Relaxed crystal structures

Ti2TeO6 (C2), relaxed in r2SCAN+rVV10:
{"group": "C2", "cell": {"a": 9.664, "b": 3.784, "c": 6.735, "beta": 115.87}, "sites": [["Te", "2a", 0, 0.09, 0], ["Ti", "4c", 0.8261, -0.0155, 0.3964], ["O", "4c", 0.984, 0.0095, 0.3074], ["O", "4c", 0.6558, 0.943, 0.1061], ["O", "4c", 0.2933, -0.0239, 0.4178]]}

Ti2TeO6 (P1), relaxed in r2SCAN+rVV10:
{"group": "P1", "cell": {"a": 5.252, "b": 3.791, "c": 6.93, "alpha": 87.7, "beta": 115.06, "gamma": 112.34}, "sites": [["Te", "1a", 0, 0.09, 0.02], ["Ti", "1a", 0.6579, 0.8081, 0.4016], ["Ti", "1a", 0.3601, 0.128, 0.6038], ["O", "1a", 0.9636, -0.0079, 0.2848], ["O", "1a", 0.0337, 0.9609, 0.66], ["O", "1a", 0.3009, 0.6003, 0.1196], ["O", "1a", 0.6753, 0.2635, 0.8932], ["O", "1a", 0.593, 0.2565, 0.415], ["O", "1a", 0.4231, 0.6634, 0.5756]]}

Ti2TeO6 (P21/c), relaxed in r2SCAN+rVV10:
{"group": "P2_1/n", "cell": {"a": 5.632, "b": 5.059, "c": 15.246, "beta": 85.78}, "sites": [["Te", "4e", 0.2097, 0.2673, 0.0353], ["Ti", "4e", 0.368, 0.8057, 0.1791], ["Ti", "4e", 0.6826, 0.2653, 0.1775], ["O", "4e", 0.4197, 0.4575, 0.1071], ["O", "4e", 0.6239, 0.9756, 0.1126], ["O", "4e", 0.1669, 0.9333, 0.0914], ["O", "4e", 0.9248, 0.401, 0.0923], ["O", "4e", 0.1231, 0.6162, 0.2531], ["O", "4e", 0.8764, 0.115, 0.2586]]}

La2ThO4Te (P4/mmm), relaxed in r2SCAN+rVV10:
{"group": "P4/mmm", "cell": {"a": 4.032, "c": 9.401}, "sites": [["Th", "1a", 0, 0, 0], ["La", "2h", 0.5, 0.5, 0.2786], ["O", "4i", 0, 0.5, 0.1459], ["Te", "1b", 0, 0, 0.5]]}

LaAcO2Te (I4mm), relaxed in r2SCAN+rVV10:
{"group": "I4mm", "cell": {"a": 4.177, "c": 13.304}, "sites": [["La", "2a", 0, 0, 0.6535], ["Ac", "2a", 0, 0, 0.3385], ["O", "4b", 0, 0.5, 0.2409], ["Te", "2a", 0, 0, -0.0026]]}

La2Ac4O6Te3 (Fmmm), relaxed in r2SCAN+rVV10:
{"group": "Fmmm", "cell": {"a": 5.938, "b": 17.823, "c": 13.388}, "sites": [["La", "8i", 0, 0, 0.338], ["Ac", "16m", 0, 0.3341, 0.3449], ["O", "8f", 0.25, 0.25, 0.25], ["O", "16k", 0.25, 0.0811, 0.25], ["Te", "4a", 0, 0, 0], ["Te", "8h", 0, 0.3359, 0]]}

LaAcO2Te (Cmcm), relaxed in r2SCAN+rVV10:
{"group": "Cmcm", "cell": {"a": 5.916, "b": 13.31, "c": 5.91}, "sites": [["La", "4c", 0, 0.0871, 0.25], ["Ac", "4c", 0, 0.4026, 0.25], ["Te", "4c", 0, 0.7492, 0.25], ["O", "8e", 0.2451, 0, 0]]}

LaAcO2Te (Pmmn), relaxed in r2SCAN+rVV10:
{"group": "Pmmn", "origin": 2, "cell": {"a": 4.178, "b": 13.305, "c": 8.355}, "sites": [["La", "4e", 0.25, 0.0893, 0.1237], ["Ac", "4e", 0.25, 0.0955, 0.6261], ["O", "4e", 0.25, 0.9989, 0.8788], ["O", "4e", 0.25, 0.0014, 0.3709], ["Te", "2b", 0.25, 0.75, 0.6315], ["Te", "2b", 0.25, 0.75, 0.1184]]}

LaAcO2Te (P3m1), relaxed in r2SCAN+rVV10:
{"group": "P3m1", "cell": {"a": 4.211, "c": 7.677}, "sites": [["Te", "1a", 0, 0, 0], ["La", "1b", "1/3", "2/3", 0.2929], ["O", "1b", "1/3", "2/3", 0.6036], ["Ac", "1c", "2/3", "1/3", 0.6916], ["O", "1c", "2/3", "1/3", 0.3702]]}
